Relaxed crystal structures

V2O5 (C2/m), relaxed in r2SCAN+rVV10:
{"group": "C2/m", "cell": {"a": 11.626, "b": 3.587, "c": 9.717, "beta": 120.42}, "sites": [["V", "4i", 1.0143, 0, 0.1864], ["V", "4i", 0.3045, 0, 0.187], ["O", "4i", 0.4588, 0, 0.1495], ["O", "4i", 0.1271, 0, 0.1109], ["O", "4i", 0.819, 0, 0.1376], ["O", "4i", 0.1077, 0, 0.3713], ["O", "4i", 0.368, 0, 0.3714]]}

CaB2O4 (C2/c), relaxed in r2SCAN+rVV10:
{"group": "C2/c", "cell": {"a": 11.985, "b": 4.258, "c": 6.077, "beta": 103.09}, "sites": [["Ca", "4e", 0, 0.2702, 0.25], ["B", "8f", 0.1923, 0.8336, 0.2078], ["O", "8f", 0.0862, 0.7316, 0.1329], ["O", "8f", 0.2073, 0.1584, 0.2375]]}

VSi2O6 (C2/m), relaxed in r2SCAN+rVV10:
{"group": "C2/m", "cell": {"a": 5.241, "b": 8.911, "c": 9.897, "beta": 110.2}, "sites": [["V", "4g", 0, 0.347, 0], ["Si", "8j", 0.5115, 0.3284, 0.2941], ["O", "8j", 0.3888, 0.3086, 0.1182], ["O", "4i", 0.4478, 0, 0.1068], ["O", "4i", 0.0872, 0, 0.3388], ["O", "8j", 0.7812, 0.2269, 0.3567]]}

VSi2O6 (P-1), relaxed in r2SCAN+rVV10:
{"group": "P-1", "cell": {"a": 5.23, "b": 5.152, "c": 9.918, "alpha": 100.11, "beta": 100.14, "gamma": 119.33}, "sites": [["V", "2i", 0.3414, 0.6503, 0.0136], ["Si", "2i", 0.1708, 0.8501, 0.2939], ["Si", "2i", 0.8257, 0.1908, 0.2936], ["O", "2i", 0.0702, 0.6999, 0.1178], ["O", "2i", 0.6872, 0.0855, 0.1183], ["O", "2i", 0.445, 0.4619, 0.1109], ["O", "2i", 0.068, 0.091, 0.3375], ["O", "2i", 0.5395, 0.0225, 0.3556], ["O", "2i", 1.001, 0.5648, 0.3576]]}

Al4V2O11 (P321), relaxed in r2SCAN+rVV10:
{"group": "P321", "cell": {"a": 4.809, "c": 9.183}, "sites": [["Al", "2c", 0, 0, 0.1377], ["Al", "2d", "1/3", "2/3", 0.1032], ["V", "2d", "2/3", "1/3", 0.3025], ["O", "2d", "2/3", "1/3", 0.4736], ["O", "3e", 0.3101, 0, 0], ["O", "6g", 0.0178, 0.6744, 0.2321]]}

TiV2O7 (P21/m), relaxed in r2SCAN+rVV10:
{"group": "P2_1/m", "cell": {"a": 9.121, "b": 3.59, "c": 9.048, "beta": 109.63}, "sites": [["V", "2e", 0.0463, 0.25, 0.7323], ["V", "2e", 0.2575, 0.25, 0.446], ["Ti", "2e", 0.1485, 0.25, 0.0898], ["O", "2e", 0.1292, 0.25, 0.6009], ["O", "2e", 0.8159, 0.25, 0.5816], ["O", "2e", 0.2033, 0.25, 0.9094], ["O", "2e", 0.9183, 0.25, 0.9144], ["O", "2e", 0.3092, 0.25, 0.2712], ["O", "2e", 0.0113, 0.25, 0.2547], ["O", "2e", 0.4175, 0.25, 0.582]]}

V2O5 (Cmcm), relaxed in r2SCAN+rVV10:
{"group": "Cmcm", "cell": {"a": 3.529, "b": 9.737, "c": 11.371}, "sites": [["V", "8f", 0, 0.2031, 0.1047], ["O", "8f", 0, 0.0433, 0.1197], ["O", "8f", 0, 0.2506, 0.9318], ["O", "4c", 0, 0.2706, 0.25]]}
